Relaxed structures from a DFT study of these cases:
- Rh in place of one Si atom in the top plane of the Si-terminated CoSi2(111) surface
- Rh in place of one Si atom 1.5 Å below the Si-terminated CoSi2(111) surface
- Rh in place of one Si atom 4.5 Å below the Si-terminated CoSi2(111) surface
- Rh in place of one Si atom 6.1 Å below the Si-terminated CoSi2(111) surface

They can include metastable forms, forms that only their symmetry keeps from distorting, and reference structures, such as a clean host or a free molecule. Many lattices were held, and may come from another functional. Learned potentials proposed many of the starting structures, and made any amorphous part.

A slab (16 Co, 1 Rh and 31 Si atoms), relaxed in rev-vdW-DF2 with the first 12 atoms held:
48
Lattice="7.5604 0 0 -3.7802 6.5475 0 0 0 24.3" pbc="T T F"
Si 0 2.183 5.5
Si 3.78 2.183 5.5
Si -1.89 5.456 5.5
Si 1.89 5.456 5.5
Co 1.89 1.091 6.272
Co 5.67 1.091 6.272
Co 0 4.365 6.272
Co 3.78 4.365 6.272
Si 0 0 7.043
Si 3.78 0 7.043
Si -1.89 3.274 7.043
Si 1.89 3.274 7.043
Si 3.78 4.365 8.549
Si 1.887 1.093 8.56
Si 5.674 1.093 8.56
Si 0 4.361 8.56
Co 3.78 0 9.356
Co 1.905 3.282 9.378
Co 5.655 3.282 9.378
Co 3.78 6.53 9.378
Si 0 2.182 10.103
Si 3.78 2.184 10.162
Si -1.891 5.455 10.162
Si 1.892 5.455 10.162
Si 3.781 0 11.59
Si 1.919 3.29 11.674
Si 5.641 3.29 11.674
Si 3.78 6.514 11.674
Co 0 2.182 12.395
Co 3.78 2.18 12.534
Co -1.888 5.457 12.534
Co 1.888 5.457 12.534
Si 1.795 1.146 13.151
Si 5.766 1.146 13.152
Si 0 4.255 13.151
Si 3.78 4.364 13.363
Rh 3.78 0 14.082
Si 0.001 2.182 14.748
Si 3.781 2.305 14.913
Si -1.997 5.394 14.913
Si 1.997 5.394 14.913
Co 1.87 1.102 15.461
Co 5.691 1.102 15.461
Co 0 4.341 15.461
Co 3.781 4.364 15.9
Si 0 0.098 16.266
Si -1.804 3.224 16.266
Si 1.805 3.224 16.267

A slab (16 Co, 1 Rh and 31 Si atoms), relaxed in rev-vdW-DF2 with the first 12 atoms held:
48
Lattice="7.5604 0 0 -3.7802 6.5475 0 0 0 24.3" pbc="T T F"
Si 0 2.183 5.5
Si 3.78 2.183 5.5
Si -1.89 5.456 5.5
Si 1.89 5.456 5.5
Co 1.89 1.091 6.272
Co 5.67 1.091 6.272
Co 0 4.365 6.272
Co 3.78 4.365 6.272
Si 0 0 7.043
Si 3.78 0 7.043
Si -1.89 3.274 7.043
Si 1.89 3.274 7.043
Si 1.89 1.092 8.562
Si 5.67 1.091 8.555
Si 0.001 4.365 8.562
Si 3.78 4.365 8.562
Co -1.89 3.276 9.362
Co 1.89 3.274 9.379
Co -3.779 6.546 9.362
Co -0.002 6.546 9.362
Si -0.005 2.18 10.129
Si 3.785 2.18 10.129
Si 1.89 5.462 10.129
Si -1.89 5.456 10.158
Si 3.784 0.002 11.661
Si 7.557 0.002 11.661
Si 1.89 3.274 11.692
Si 5.67 3.269 11.661
Co -0.003 2.181 12.46
Co 3.783 2.181 12.46
Co -1.89 5.456 12.451
Co 1.89 5.459 12.459
Si 1.89 1.093 13.241
Si 5.67 1.091 13.214
Si 0.001 4.364 13.241
Si 3.779 4.364 13.241
Si 0.02 2.194 14.767
Si 3.76 2.194 14.767
Si 1.89 5.433 14.767
Rh -1.89 5.456 14.826
Co 5.67 1.091 15.509
Co 1.89 1.14 15.554
Co 0.042 4.34 15.554
Co 3.738 4.34 15.554
Si 3.792 0.006 16.195
Si 7.549 0.006 16.195
Si 1.89 3.274 16.233
Si 5.67 3.26 16.195

A slab (16 Co, 1 Rh and 31 Si atoms), relaxed in rev-vdW-DF2 with the first 12 atoms held:
48
Lattice="7.5604 0 0 -3.7802 6.5475 0 0 0 24.3" pbc="T T F"
Si 0 2.183 5.5
Si 3.78 2.183 5.5
Si -1.89 5.456 5.5
Si 1.89 5.456 5.5
Co 1.89 1.091 6.272
Co 5.67 1.091 6.272
Co 0 4.365 6.272
Co 3.78 4.365 6.272
Si 0 0 7.043
Si 3.78 0 7.043
Si -1.89 3.274 7.043
Si 1.89 3.274 7.043
Si 1.894 1.094 8.549
Si 5.666 1.094 8.549
Si 3.78 4.36 8.549
Si 0 4.365 8.564
Co 0 0 9.329
Co 3.78 0.009 9.395
Co 1.898 3.269 9.394
Co 5.663 3.269 9.395
Si 0 2.178 10.139
Si 3.78 2.183 10.132
Si -1.894 5.459 10.139
Si 1.894 5.458 10.139
Rh 0.001 0 11.694
Si -1.871 3.284 11.709
Si 1.872 3.284 11.709
Si 0.001 6.526 11.709
Co 3.781 2.182 12.439
Co 0.001 2.209 12.492
Co -1.866 5.443 12.492
Co 1.868 5.443 12.492
Si 1.899 1.095 13.267
Si 5.663 1.096 13.267
Si 0.001 4.365 13.271
Si 3.781 4.356 13.267
Si 0.001 2.201 14.813
Si 3.781 2.182 14.782
Si -1.873 5.447 14.813
Si 1.875 5.447 14.813
Co 1.892 1.091 15.555
Co 5.671 1.091 15.555
Co 0.001 4.365 15.586
Co 3.781 4.364 15.555
Si 0.001 0 16.268
Si 3.781 0.011 16.251
Si 1.901 3.268 16.251
Si 5.662 3.268 16.251

A slab (16 Co, 1 Rh and 31 Si atoms), relaxed in rev-vdW-DF2 with the first 12 atoms held:
48
Lattice="7.5604 0 0 -3.7802 6.5475 0 0 0 24.3" pbc="T T F"
Si 0 2.183 5.5
Si 3.78 2.183 5.5
Si -1.89 5.456 5.5
Si 1.89 5.456 5.5
Co 1.89 1.091 6.272
Co 5.67 1.091 6.272
Co 0 4.365 6.272
Co 3.78 4.365 6.272
Si 0 0 7.043
Si 3.78 0 7.043
Si -1.89 3.274 7.043
Si 1.89 3.274 7.043
Si 1.89 1.091 8.573
Si 5.671 1.101 8.563
Si -0.008 4.36 8.563
Si 3.789 4.36 8.563
Co 0.021 0.011 9.354
Co 3.76 0.011 9.354
Co -1.89 3.273 9.394
Co 1.89 3.25 9.354
Si 0.017 2.173 10.131
Si 3.764 2.173 10.131
Si -1.89 5.475 10.131
Rh 1.89 5.456 10.155
Si -1.889 3.273 11.706
Si 1.891 3.277 11.707
Si 0.004 6.545 11.707
Si 3.777 6.545 11.707
Co -0.013 2.19 12.445
Co 3.794 2.189 12.445
Co -1.889 5.44 12.445
Co 1.891 5.456 12.52
Si 1.891 1.09 13.245
Si 5.671 1.096 13.299
Si -0.004 4.361 13.299
Si 3.786 4.361 13.299
Si -0.006 2.185 14.792
Si 3.787 2.185 14.791
Si -1.889 5.448 14.791
Si 1.891 5.456 14.805
Co 1.891 1.09 15.524
Co 5.671 1.094 15.591
Co -0.002 4.362 15.591
Co 3.784 4.362 15.591
Si 0.013 0.006 16.258
Si 3.769 0.006 16.258
Si -1.889 3.273 16.291
Si 1.891 3.259 16.258

A slab (16 Co, 1 Rh and 31 Si atoms), relaxed in rev-vdW-DF2 with the first 12 atoms held:
48
Lattice="7.5604 0 0 -3.7802 6.5475 0 0 0 24.3" pbc="T T F"
Si 0 2.183 5.5
Si 3.78 2.183 5.5
Si -1.89 5.456 5.5
Si 1.89 5.456 5.5
Co 1.89 1.091 6.272
Co 5.67 1.091 6.272
Co 0 4.365 6.272
Co 3.78 4.365 6.272
Si 0 0 7.043
Si 3.78 0 7.043
Si -1.89 3.274 7.043
Si 1.89 3.274 7.043
Si 5.67 0.994 8.47
Si -0.044 4.373 8.546
Si 3.823 4.373 8.546
Si 1.89 1.112 8.591
Co 5.67 3.187 9.414
Co 1.89 3.45 9.402
Co -3.758 6.539 9.392
Co -0.023 6.539 9.392
Si 0.118 2.246 10.103
Si 3.661 2.246 10.103
Si -1.89 5.403 10.142
Rh 5.67 1.024 10.916
Si 1.889 3.142 11.739
Si -0.082 6.347 11.717
Si 3.862 6.347 11.718
Si -1.89 3.278 11.767
Co -0.03 2.036 12.448
Co 3.809 2.036 12.448
Co 1.89 5.342 12.384
Co -1.891 5.336 12.539
Si 1.89 0.988 13.261
Si 0.025 4.228 13.269
Si 3.754 4.228 13.269
Si 5.67 0.97 13.415
Si -0.006 2.043 14.803
Si 3.785 2.043 14.802
Si -1.891 5.321 14.836
Si 1.889 5.317 14.767
Co 0.012 4.223 15.549
Co 3.767 4.224 15.548
Co 1.889 0.965 15.554
Co 5.67 0.936 15.652
Si 1.889 3.139 16.26
Si 5.669 3.149 16.267
Si -0.021 6.399 16.273
Si 3.799 6.399 16.273
